Relaxed surfaces of Co5In11 (P2/m)

Miller indices refer to the conventional cell with roughly a = 6.7 Å, b = 7.0 Å, c = 6.8 Å, beta = 90.5°. A slab's termination, or an adsorbate's site, needn't be the most stable one. Unless it was free, the lattice is the bulk crystal's, which may come from another functional.

A (111) slab (15 Co and 33 In atoms, net moment 17.9 μB), relaxed in r2SCAN with the first 16 atoms held:
48
Lattice="9.5686 0 0 4.7595 8.4736 0 0 0 25.4602" pbc="T T F"
In 10.439 8.424 11.1
In 13.408 8.293 11.294
Co 11.905 6.1 11.377
In 2.486 3.53 11.778
Co 0.944 1.334 12.159
Co 3.816 1.319 12.182
In 4.76 5.564 12.171
In 9.544 5.564 12.171
In 7.033 7.597 12.563
In 5.68 2.834 13.047
Co 7.183 5.027 12.965
In 8.648 2.703 13.241
In 12.054 6.687 13.91
Co 0 0 14.135
In 4.784 0 14.135
In 2.274 1.786 14.36
In 10.219 2.289 7.161
Co 2.313 0.181 7.461
In 3.874 2.325 7.544
In 7.099 5.935 7.518
In 9.536 7.881 7.867
In 4.671 7.834 7.997
Co 8.281 3.692 8.326
In 7.062 1.37 8.392
Co 5.914 3.69 8.402
In 10.364 5.204 8.783
In 3.856 5.087 9.094
Co 11.91 7.287 9.267
In 2.535 0.757 9.982
In 9.553 2.527 10.173
Co 4.792 2.607 10.29
In 7.096 4.402 10.52
In 8.716 5.617 15.076
In 5.612 5.744 15.105
Co 7.105 3.539 15.367
In 7.394 1.067 15.812
Co 10.784 7.214 16.058
Co 13.203 7.19 16.097
In 4.891 2.917 16.518
In 11.958 4.799 16.609
In 0.826 0.251 16.799
Co 2.459 2.193 16.879
In 9.467 3.188 16.902
In 8.614 8.455 17.326
Co 9.579 5.979 17.541
In 7.242 4.966 17.895
In 4.686 6.112 18.327
In 11.559 7.224 18.717

A (111) slab (30 Co and 66 In atoms, net moment 35 μB), relaxed in r2SCAN with the first 34 atoms held:
96
Lattice="9.7188 0 0 0.3469 16.6853 0 0 0 26.1294" pbc="T T F"
In 7.771 3.366 11.1
In 3.085 11.709 11.1
In 9.111 0.714 11.294
In 4.425 9.056 11.294
Co 6.462 0.95 11.377
Co 1.776 9.293 11.377
In 9.328 7.904 11.778
In 4.642 16.246 11.778
In 4.839 2.746 12.171
Co 8.051 5.662 12.182
In 2.496 6.917 12.171
Co 6.659 8.173 12.159
In 9.871 11.089 12.171
Co 3.366 14.004 12.182
In 7.528 15.26 12.171
Co 1.973 16.516 12.159
In 5.382 5.931 12.563
In 0.696 14.274 12.563
Co 3.215 4.542 12.965
In 0.567 4.779 13.047
Co 8.248 12.885 12.965
In 5.599 13.121 13.047
In 1.906 2.126 13.241
In 6.939 10.469 13.241
In 7.048 1.108 13.91
In 2.362 9.45 13.91
Co 0 0 14.135
In 7.376 4.171 14.135
Co 5.033 8.343 14.135
In 2.69 12.514 14.135
In 7.704 7.235 14.36
In 3.018 15.578 14.36
In 3.127 6.217 15.03
In 8.16 14.559 15.03
In 2.345 0.542 7.165
In 3.944 4.979 7.462
Co 6.255 6.239 7.499
In 4.282 14.427 7.543
Co 1.652 14.764 7.47
In 8.937 5.975 7.573
In 9.007 13.498 7.565
In 6.799 3.74 7.823
In 2.137 12.214 7.873
In 4.479 8.091 8.008
In 9.5 16.484 7.995
Co 2.581 2.899 8.34
Co 7.632 11.385 8.323
In 9.687 2.869 8.434
Co 1.453 4.988 8.413
In 5.001 11.201 8.427
Co 6.455 13.359 8.432
In 4.905 1.79 8.867
In 0.237 10.22 8.976
In 1.653 7.466 9.086
In 6.699 15.806 9.098
Co 7.512 1.508 9.276
Co 2.824 9.86 9.273
In 7.174 9.393 9.884
In 6.919 6.391 9.985
In 2.25 14.837 9.984
In 2.173 1.235 10.176
Co 9.672 5.436 10.305
Co 4.951 13.777 10.297
In 2.657 4.313 10.518
In 7.6 12.625 10.572
In 4.444 3.491 15.109
In 9.528 11.799 15.094
Co 1.822 3.822 15.334
Co 6.924 12.181 15.36
In 9.386 2.415 15.773
In 4.9 10.73 15.797
Co 6.687 2.624 16.034
Co 8.098 0.186 16.103
Co 3.386 8.636 16.072
Co 2.236 10.8 16.065
In 5.404 0.234 16.202
In 2.547 1.549 16.476
In 0.261 5.504 16.46
In 5.281 13.843 16.459
In 0.682 8.607 16.617
In 5.669 7.707 16.798
In 0.957 15.947 16.821
Co 8.16 7.262 16.869
In 7.761 9.949 16.862
Co 3.511 15.683 16.882
In 6.951 4.933 17.264
In 2.307 13.308 17.349
Co 0.61 11.256 17.574
Co 5.17 2.843 17.814
In 2.98 4.238 17.877
In 8.22 12.695 17.9
In 2.928 7.081 18.203
In 7.774 15.428 18.229
In 7.387 1.621 18.378
In 2.643 10.033 18.726
In 4.115 0.514 18.925

A (110) slab (30 Co and 66 In atoms, net moment 34.9 μB), relaxed in r2SCAN:
96
Lattice="11.8007 0 0 -4.1391 11.124 0 0 0 28.9036" pbc="T T F"
In 3.4 6.283 7.183
In 9.277 4.808 7.299
In 10.326 2.109 7.35
In 5.802 3.285 7.505
In 6.42 6.065 7.739
In -2.492 9 7.725
Co 7.599 11.048 7.707
In 2.414 0.776 7.806
Co 4.794 1.433 8.907
Co 8.702 6.81 8.875
Co 9.835 0.168 9.043
In -0.436 7.119 9.046
In 6.618 8.86 8.971
In 3.113 3.553 9.14
In 7.54 1.559 9.229
Co 1.888 5.865 9.195
In -0.051 4.042 9.295
In 3.562 9.638 9.279
In 0.43 10.129 10.016
In 0.395 0.99 10.162
In 4.252 6.507 10.234
Co 9.857 2.394 10.324
In 8.451 4.567 10.284
Co 1.837 7.927 10.269
Co 3.058 1.161 10.417
Co 6.881 6.683 10.39
In 5.321 2.072 11.413
In -2.638 7.622 11.364
In 9.382 0.228 11.628
In 1.368 5.785 11.69
Co 7.951 2.598 12.047
Co -0.011 8.214 11.975
In 6.105 8.421 12.048
In 2.219 2.805 12.105
In 6.293 5.065 12.408
In 2.919 8.959 12.423
In -1.636 10.623 12.368
In -0.921 3.409 12.457
Co 6.086 2.81 13.736
Co -1.875 8.359 13.689
Co 1.332 4.421 13.843
Co 5.168 9.987 13.803
In 7.2 0.508 13.938
In -0.784 6.067 13.997
In 3.904 4.304 14.315
In 7.746 9.869 14.273
In 4.199 1.244 14.452
In 10.1 1.244 14.452
In 2.13 6.806 14.452
In 8.03 6.806 14.452
In 8.315 3.744 14.631
In 0.355 9.308 14.589
In 5.044 7.546 14.907
In 1.199 1.98 14.966
Co -0.909 3.626 15.1
Co 2.927 9.192 15.061
Co 6.135 5.254 15.214
Co -1.826 10.803 15.168
In 5.18 10.204 16.447
In 5.895 2.99 16.535
In 1.341 4.654 16.481
In -2.033 8.548 16.495
In 2.04 10.808 16.798
In -1.845 5.192 16.856
Co 4.27 5.398 16.928
Co -3.692 11.015 16.857
In 2.892 7.828 17.214
In 10.817 2.261 17.275
In 3.078 0.417 17.49
In 6.898 5.991 17.54
Co 5.34 1.328 18.487
Co 9.179 6.93 18.513
Co 10.342 0.095 18.579
Co 2.422 5.686 18.635
In 7.609 9.046 18.619
In 8.003 1.499 18.742
In 0.008 7.105 18.669
In 3.83 3.484 18.888
In 0.697 3.974 19.624
In 4.311 9.571 19.609
In 0.859 0.93 19.675
Co 2.372 7.748 19.709
In 1.146 10.059 19.763
Co 10.365 2.321 19.861
In 9.442 4.753 19.932
In 4.696 6.494 19.857
Co 3.605 1.056 19.997
Co 7.358 6.803 20.029
In 5.985 1.713 21.097
Co 8.462 2.565 21.196
In 6.752 4.612 21.178
In -2.16 7.548 21.165
In -1.543 10.327 21.399
In 9.873 0.38 21.553
In 6.783 8.805 21.605
In 0.859 7.33 21.721

A (010) slab (20 Co and 44 In atoms, net moment 20.4 μB), relaxed in r2SCAN with the first 24 atoms held:
64
Lattice="6.7184 0 0 -0.1205 13.5067 0 0 0 28.3853" pbc="T T F"
In 0 0 12.421
Co 5.678 2.389 12.421
In 3.329 3.377 12.421
Co 0.98 4.364 12.421
In -0.06 6.753 12.421
Co 5.618 9.142 12.421
In 3.269 10.13 12.421
Co 0.92 11.118 12.421
In 0.939 2.246 14.193
In 5.72 4.507 14.193
In 0.878 8.999 14.193
In 5.659 11.261 14.193
In 4.534 1.029 14.326
In 2.124 5.725 14.326
In 4.474 7.782 14.326
In 2.064 12.478 14.326
Co 0 0 15.932
Co 2.352 1.023 15.932
In 3.329 3.377 15.932
Co 4.307 5.73 15.932
Co -0.06 6.753 15.932
Co 2.291 7.777 15.932
In 3.269 10.13 15.932
Co 4.246 12.484 15.932
In 1.935 5.81 7.372
In 4.663 7.697 7.372
In 6.077 4.324 7.502
In 0.521 9.183 7.502
In 5.542 1.284 7.576
In 1.056 12.223 7.576
In 3.169 3.287 8.446
In 3.429 10.219 8.446
Co 2.409 0.794 8.92
Co 4.278 5.661 8.875
Co 2.32 7.845 8.875
Co 4.189 12.713 8.92
Co -0.06 6.753 9.088
Co 0 0 9.501
In 2.161 5.675 10.487
In 4.436 7.831 10.487
In 4.441 1.151 10.601
In 0.965 2.315 10.57
In 5.633 11.192 10.57
In 2.157 12.356 10.601
In 5.618 4.481 10.703
In 0.98 9.026 10.703
In 4.558 1.018 17.595
In 2.099 5.738 17.597
In 4.499 7.769 17.597
In 2.04 12.489 17.595
In 0.964 2.118 17.667
In 5.694 4.643 17.672
In 0.904 8.863 17.672
In 5.634 11.389 17.667
Co 5.818 2.55 19.329
Co 0.84 4.208 19.334
Co 5.758 9.298 19.334
Co 0.78 10.957 19.329
In 3.332 3.387 19.623
In 3.266 10.12 19.623
In 0 0 19.854
In -0.06 6.753 19.875
In 6.678 3.382 21.573
In -0.08 10.125 21.573
